Relaxed structures from a DFT study of interstitial Zr in Al3Zr (I4/mmm)

They can include metastable forms and reference structures, such as a clean host or a free molecule. Learned potentials proposed many of the starting structures, and made any amorphous part.

A periodic cell (Al96Zr33), relaxed in r2SCAN:
129
Lattice="8.0032 -8.0032 0 -8.0032 -8.0032 0 0 0 -17.2244" pbc="T T T"
Al 0.025 -13.996 -17.198
Al -1.988 -11.993 -17.206
Al 2.034 -11.994 -17.192
Al -3.989 -10.007 -17.207
Al 0.024 -9.996 -17.18
Al 4.037 -10.003 -17.192
Al -5.985 -7.997 -17.195
Al -1.983 -8.004 -17.19
Al 2.032 -8.001 -17.189
Al 6.034 -7.997 -17.193
Al -3.979 -5.991 -17.192
Al 0.023 -6.002 -17.194
Al 4.027 -5.987 -17.204
Al -1.979 -3.998 -17.194
Al 2.028 -3.997 -17.208
Al 0.025 -1.994 -17.195
Zr -3.977 -11.996 -15.165
Zr 0.024 -11.996 -15.159
Zr -7.979 -7.997 -15.161
Zr -3.978 -8.002 -15.167
Zr 0.024 -8.001 -15.158
Zr 4.027 -7.999 -15.166
Zr -3.977 -3.994 -15.162
Zr 0.025 -3.998 -15.162
Al -1.976 -13.999 -15.045
Al -5.98 -10 -15.048
Al -1.978 -10 -15.039
Al 2.026 -9.999 -15.034
Al -5.979 -5.997 -15.037
Al -1.977 -5.997 -15.037
Al 2.026 -5.995 -15.041
Al -1.974 -1.996 -15.039
Al 0.026 -14.005 -12.923
Al -1.985 -11.999 -12.919
Al 2.033 -11.999 -12.917
Al -3.977 -10.008 -12.917
Al 0.026 -9.995 -12.92
Al 4.026 -10.009 -12.915
Al -5.985 -7.999 -12.921
Al -1.972 -7.998 -12.92
Al 2.02 -8.001 -12.92
Al 6.035 -8.002 -12.921
Al -3.978 -5.988 -12.917
Al 0.022 -6.003 -12.923
Al 4.027 -5.988 -12.92
Al -1.984 -3.995 -12.918
Al 2.032 -3.994 -12.92
Al 0.022 -1.991 -12.921
Al 0.043 -12 -10.857
Al -3.979 -7.981 -10.855
Al 4.027 -8.018 -10.859
Al 0.004 -3.994 -10.854
Al -7.979 -8.002 -10.786
Al 0.024 -7.999 -10.793
Al -3.978 -3.997 -10.774
Zr -1.959 -14.016 -10.682
Al -3.977 -12 -10.706
Zr -5.991 -9.985 -10.689
Zr -1.961 -9.986 -10.689
Zr 2.024 -10.002 -10.665
Zr -5.98 -5.997 -10.656
Zr -1.977 -5.996 -10.656
Zr 2.008 -6.011 -10.682
Zr -1.98 -1.999 -10.662
Al -1.744 -12.004 -8.71
Al -3.974 -9.777 -8.707
Al 4.029 -6.231 -8.715
Al 1.798 -3.988 -8.713
Al 0.03 -14.042 -8.607
Al 2.002 -12.007 -8.614
Al 0.031 -9.97 -8.622
Al 4.022 -9.983 -8.611
Al -6.007 -7.999 -8.606
Al -1.945 -7.99 -8.608
Al 1.992 -7.998 -8.612
Al 6.056 -8.011 -8.605
Al -3.978 -6.012 -8.613
Al 0.018 -6.016 -8.609
Al -1.967 -3.992 -8.611
Al 0.017 -1.968 -8.606
Al -3.98 -12.009 -7.542
Zr -2.038 -13.959 -6.559
Zr -2.068 -10.063 -6.563
Zr 2.063 -10.002 -6.578
Zr -5.971 -6.014 -6.565
Zr -1.988 -5.974 -6.566
Zr 2.099 -5.91 -6.56
Zr -5.919 -10.061 -6.543
Al -7.979 -8.007 -6.463
Al -3.984 -7.971 -6.454
Al 0.027 -7.992 -6.494
Al 4.037 -8.005 -6.456
Al 0.001 -3.991 -6.464
Zr -1.985 -2.001 -6.549
Al 0.045 -12.003 -6.428
Al -3.974 -4.009 -6.435
Al 3.991 -3.991 -5.17
Al 0.055 -14.052 -4.304
Al 2.053 -12.034 -4.29
Al 4.008 -10.003 -4.272
Zr 0.052 -9.935 -4.292
Al -6.011 -7.985 -4.288
Al 2.053 -7.961 -4.29
Al 6.068 -8.033 -4.286
Al -1.993 -7.92 -4.286
Al -0.002 -6.061 -4.306
Al -3.984 -5.99 -4.289
Al -1.979 -3.997 -4.288
Al -0.006 -1.961 -4.288
Al -1.745 -12.072 -4.173
Al -3.953 -9.728 -4.167
Al 4.065 -6.262 -4.181
Al 1.722 -4 -4.187
Al -1.968 -14.019 -2.088
Zr -3.997 -12.003 -2.076
Al -6 -9.988 -2.103
Al -1.962 -9.983 -2.108
Al 2.031 -9.993 -2.115
Al -5.97 -6.002 -2.137
Al -1.992 -5.988 -2.13
Al 2.025 -6 -2.099
Al -1.972 -1.998 -2.132
Zr 0.041 -12.028 -1.992
Zr -7.979 -8 -2.016
Zr -4 -7.976 -1.992
Zr 0.024 -7.961 -1.987
Zr 4.05 -8.003 -1.992
Zr -3.962 -4 -2.014
Zr 0.004 -4.001 -2.006
